Relaxed point defects in La3YO6 (R-3)

Each is one defect in a periodic cell, named by the atoms that it adds and removes. Nearby atoms may have rearranged, and its site needn't be the most stable one. Unless it was free, the lattice is the bulk crystal's, which may come from another functional.

One interstitial Cu atom (CuLa18O36Y6, charge +1), loosely relaxed in r2SCAN:
61
Lattice="5.0726 -8.7861 0 -5.0726 -8.7861 0 0 0 -11.7856" pbc="T T T"
O -1.232 -13.298 -10.916
O 1.95 -11.985 -10.925
O -0.803 -9.836 -10.903
O 3.311 -8.468 -10.398
O 0.657 -1.594 -10.363
La 0.915 -8.155 -10.334
O -4.02 -7.367 -10.307
La -2.535 -5.524 -10.278
La 1.569 -3.843 -10.321
Y -0.037 -11.699 -9.789
La 3.414 -10.686 -9.529
La -0.983 -15.211 -9.288
La -2.601 -9.12 -9.297
O -1.108 -7.218 -9.29
O 1.705 -6.083 -9.29
O -0.641 -4.157 -9.213
O 0.755 -13.562 -8.678
O -2.014 -11.429 -8.663
O 1.223 -10.074 -8.719
Y -0.015 -5.929 -7.835
Cu 0.047 -3.08 -7.658
O 3.969 -10.416 -7.127
O -0.749 -15.717 -6.971
O -3.017 -9.059 -6.943
O 1.048 -4.386 -6.515
La 0.976 -14.061 -6.378
La 1.586 -9.723 -6.4
O 0.705 -7.476 -6.395
La -2.422 -11.35 -6.305
O -1.7 -5.622 -6.331
Y -5.021 -8.801 -5.857
O -0.572 -10.079 -5.364
La 2.537 -6.206 -5.389
O -1.042 -13.112 -5.344
O 1.773 -11.941 -5.348
La -1.506 -7.854 -5.344
La -1.007 -3.58 -5.18
O 3.091 -8.538 -4.804
O -3.818 -7.201 -4.766
O 0.76 -1.887 -4.714
Y 0.037 -11.712 -3.899
O 2 -6.142 -3.083
O -1.211 -7.446 -3.046
O -0.768 -4.011 -2.964
O 0.688 -13.328 -2.473
O -1.719 -11.468 -2.487
O 1.088 -10.334 -2.46
La 2.585 -8.468 -2.45
La -3.499 -6.773 -2.452
La 0.978 -2.327 -2.399
Y 0.018 -5.876 -1.904
O -0.64 -15.938 -1.477
La -1.528 -13.716 -1.467
La 2.5 -12.049 -1.432
O 3.999 -10.168 -1.374
La -0.956 -9.38 -1.442
O -3.326 -9.012 -1.437
O 0.786 -7.738 -0.848
O -1.987 -5.589 -0.788
O 1.265 -4.274 -0.826
Y 0.027 -17.512 -0.009

One interstitial Cu atom (CuLa18O36Y6, charge +3), loosely relaxed in r2SCAN:
61
Lattice="5.0726 -8.7861 0 -5.0726 -8.7861 0 0 0 -11.7856" pbc="T T T"
Y -0.01 -0.025 -11.735
O -1.264 -13.327 -10.957
O 1.963 -12.145 -11.01
O -0.619 -9.901 -11.008
La 1.489 -3.899 -10.381
La 1.041 -8.203 -10.296
La -2.547 -5.672 -10.317
O 0.613 -1.705 -10.322
Y 0.024 -11.776 -9.889
O 3.591 -8.564 -9.849
O -4.148 -7.658 -9.827
La 3.401 -11.053 -9.475
La -2.349 -9.307 -9.503
O -0.769 -4.393 -9.378
O -1.004 -7.352 -9.348
O 1.682 -6.088 -9.304
La -1.074 -14.973 -9.179
O -1.967 -11.529 -8.75
O 1.229 -10.184 -8.785
O 0.827 -13.567 -8.707
Cu 5.044 -8.816 -8.592
Y -0.03 -5.879 -7.848
O 4.003 -9.874 -7.422
O -3.628 -9.074 -7.445
O -0.776 -15.585 -6.901
La 1.544 -9.638 -6.498
La 0.985 -14.005 -6.363
La -2.566 -11.373 -6.445
O 0.669 -7.45 -6.403
O -1.714 -5.603 -6.365
O 1.041 -4.442 -6.44
Y -0.041 -17.466 -5.698
O 1.797 -11.835 -5.464
O -0.711 -10.032 -5.524
O -1.114 -13.007 -5.431
La 2.49 -6.135 -5.355
La -1.458 -7.786 -5.288
La -0.944 -3.559 -5.294
O 3.034 -8.528 -4.779
O -3.75 -7.205 -4.762
O 0.725 -1.83 -4.791
Y -0.005 -11.644 -4.008
O -0.739 -4.003 -3.056
O -1.175 -7.446 -3.047
O 2.029 -6.125 -3.039
O 0.67 -13.336 -2.611
O -1.734 -11.422 -2.55
O 1.093 -10.325 -2.525
La 2.573 -8.445 -2.45
La -3.512 -6.783 -2.423
La 0.991 -2.314 -2.416
Y 0.041 -5.863 -1.91
La -1.513 -13.688 -1.509
La 2.481 -12.095 -1.517
La -0.897 -9.381 -1.488
O -0.616 -15.944 -1.319
O 3.962 -10.158 -1.303
O -3.306 -9.001 -1.25
O 1.256 -4.22 -0.889
O 0.849 -7.725 -0.8
O -2.021 -5.659 -0.83

One interstitial Cu atom (CuLa18O36Y6, charge -1), loosely relaxed in r2SCAN:
61
Lattice="5.0726 -8.7861 0 -5.0726 -8.7861 0 0 0 -11.7856" pbc="T T T"
O 2.009 -12.004 -10.97
O -1.233 -13.319 -10.911
O -0.793 -9.85 -10.926
O 0.703 -1.652 -10.64
O 3.311 -8.52 -10.395
La 0.894 -8.166 -10.269
O -4.032 -7.454 -10.289
La -2.516 -5.588 -10.311
La 1.553 -3.801 -10.227
Y 0.018 -11.719 -9.841
La 3.458 -10.761 -9.5
O -0.734 -4.31 -9.403
La -0.969 -15.238 -9.298
La -2.642 -9.213 -9.228
O -1.105 -7.269 -9.214
O 1.732 -6.083 -9.238
O 1.266 -10.102 -8.764
O 0.791 -13.602 -8.721
O -1.738 -11.416 -8.588
Y 0.002 -5.801 -7.82
Cu 0.358 -2.403 -7.772
O -0.738 -15.741 -7.003
O 3.686 -10.396 -6.951
O -2.924 -8.943 -6.874
La 0.978 -14.053 -6.395
La 1.525 -9.733 -6.4
O 0.688 -7.485 -6.44
O -1.72 -5.575 -6.378
La -2.425 -11.407 -6.335
O 1.076 -4.57 -6.208
Y -5.031 -8.813 -5.882
La -1.487 -7.83 -5.375
La 2.534 -6.224 -5.359
O -1.02 -13.147 -5.318
O 1.736 -11.984 -5.3
O -0.617 -10.076 -5.278
La -0.965 -3.52 -5.293
O 3.083 -8.542 -4.753
O -3.848 -7.166 -4.784
O 0.759 -1.849 -4.708
Y 0.014 -11.722 -3.884
O -1.221 -7.442 -3.044
O 1.988 -6.148 -3.039
O -0.769 -4.004 -3.008
O -1.747 -11.479 -2.456
La -3.531 -6.775 -2.489
O 0.66 -13.327 -2.435
O 1.058 -10.337 -2.43
La 2.553 -8.467 -2.445
La 0.951 -2.343 -2.394
Y 0.003 -5.869 -1.913
O -0.667 -15.926 -1.484
La 2.511 -12.06 -1.472
O -3.35 -8.985 -1.506
La -1.56 -13.71 -1.438
O 3.973 -10.151 -1.45
La -0.98 -9.365 -1.441
O 0.749 -7.727 -0.806
O -2.016 -5.611 -0.845
O 1.235 -4.291 -0.808
Y 0.01 -17.523 -0.037

One interstitial Cu atom (CuLa18O36Y6, atomic moments summing to 0.6 μB), loosely relaxed in r2SCAN:
61
Lattice="5.0726 -8.7861 0 -5.0726 -8.7861 0 0 0 -11.7856" pbc="T T T"
O -1.223 -13.291 -10.917
O 2.021 -11.974 -10.927
O -0.779 -9.835 -10.921
O 0.703 -1.608 -10.531
O 3.329 -8.47 -10.391
La 0.919 -8.156 -10.314
O -4.021 -7.388 -10.305
La -2.52 -5.533 -10.279
La 1.579 -3.815 -10.266
Y 0.018 -11.696 -9.814
La 3.482 -10.69 -9.482
La -0.97 -15.202 -9.295
La -2.62 -9.159 -9.28
O -1.107 -7.243 -9.275
O 1.713 -6.079 -9.268
O -0.699 -4.198 -9.206
O 0.778 -13.573 -8.691
O -1.848 -11.401 -8.651
O 1.267 -10.071 -8.737
Y -0.023 -5.901 -7.822
Cu 0.211 -2.978 -7.731
O -0.753 -15.743 -6.995
O 3.828 -10.484 -7.002
O -2.982 -8.998 -6.924
La 0.965 -14.074 -6.378
La 1.56 -9.741 -6.391
O 0.689 -7.492 -6.405
O 1.02 -4.46 -6.389
La -2.435 -11.368 -6.349
O -1.726 -5.627 -6.342
Y -5.032 -8.831 -5.877
La -1.51 -7.86 -5.353
La 2.521 -6.208 -5.387
O -1.049 -13.135 -5.334
O 1.735 -11.978 -5.321
O -0.597 -10.081 -5.328
La -1.003 -3.559 -5.229
O 3.081 -8.539 -4.796
O -3.847 -7.201 -4.768
O 0.763 -1.867 -4.705
Y 0.009 -11.719 -3.895
O 1.987 -6.134 -3.076
O -1.222 -7.433 -3.042
O -0.775 -3.998 -2.972
O -1.738 -11.47 -2.464
O 1.07 -10.329 -2.456
La 2.567 -8.459 -2.464
La -3.519 -6.76 -2.469
O 0.671 -13.318 -2.449
La 0.962 -2.327 -2.398
Y 0.008 -5.865 -1.904
O -0.659 -15.923 -1.49
La -1.546 -13.708 -1.454
O -3.337 -8.985 -1.482
La 2.502 -12.042 -1.444
O 3.982 -10.142 -1.421
La -0.968 -9.367 -1.447
O 0.777 -7.729 -0.837
O -1.997 -5.586 -0.802
O 1.249 -4.282 -0.808
Y 0.023 -17.503 -0.033

One interstitial Cu atom (CuLa18O36Y6, charge +2, atomic moments summing to 0.9 μB), relaxed in r2SCAN:
61
Lattice="5.0726 -8.7861 0 -5.0726 -8.7861 0 0 0 -11.7856" pbc="T T T"
O -1.245 -13.286 -10.912
O 1.95 -11.987 -10.911
O -0.817 -9.825 -10.898
O 3.295 -8.437 -10.444
La 0.895 -8.127 -10.357
O -4.022 -7.357 -10.309
La -2.574 -5.523 -10.274
La 1.581 -3.83 -10.326
O 0.652 -1.583 -10.348
Y -0.045 -11.691 -9.788
La 3.389 -10.626 -9.61
La -1.001 -15.213 -9.296
La -2.605 -9.126 -9.286
O -1.129 -7.185 -9.295
O 1.679 -6.064 -9.303
O -0.631 -4.071 -9.047
O 0.733 -13.563 -8.675
O -2.02 -11.432 -8.658
O 1.226 -10.052 -8.738
Y -0.013 -5.976 -7.821
Cu 0.024 -3.04 -7.584
O 3.99 -10.394 -7.228
O -0.745 -15.728 -6.971
O -3.006 -9.079 -6.932
O 1.032 -4.325 -6.627
La 0.976 -14.076 -6.39
La 1.591 -9.721 -6.415
O 0.722 -7.469 -6.372
La -2.356 -11.331 -6.307
O -1.683 -5.639 -6.305
Y -5.001 -8.795 -5.85
O -1.031 -13.119 -5.354
O 1.788 -11.944 -5.359
O -0.538 -10.079 -5.364
La 2.567 -6.241 -5.371
La -1.497 -7.867 -5.313
La -1.053 -3.657 -5.105
O 3.108 -8.56 -4.814
O -3.813 -7.221 -4.768
O 0.727 -1.954 -4.775
Y 0.055 -11.72 -3.888
O 1.997 -6.137 -3.089
O -1.213 -7.443 -3.034
O -0.775 -4.027 -2.933
O 0.696 -13.333 -2.475
O -1.725 -11.478 -2.515
O 1.1 -10.348 -2.452
La 2.579 -8.468 -2.45
La -3.499 -6.771 -2.45
La 0.986 -2.329 -2.405
Y 0.023 -5.889 -1.883
O -0.636 -15.942 -1.494
La -1.525 -13.724 -1.47
La -0.957 -9.4 -1.45
O -3.325 -9.023 -1.456
La 2.496 -12.064 -1.409
O 3.997 -10.176 -1.362
O 0.784 -7.753 -0.859
O -1.985 -5.603 -0.762
O 1.268 -4.263 -0.823
Y -5.032 -8.715 -0.029
